Relaxed crystal structures

MgO (F-43m), no spin, relaxed in r2SCAN:
{"group": "F-43m", "cell": {"a": 4.564}, "sites": [["Mg", "4a", 0, 0, 0], ["O", "4c", 0.25, 0.25, 0.25]]}

ZnO (F-43m), no spin, relaxed in r2SCAN:
{"group": "F-43m", "cell": {"a": 4.553}, "sites": [["Zn", "4a", 0, 0, 0], ["O", "4c", 0.25, 0.25, 0.25]]}
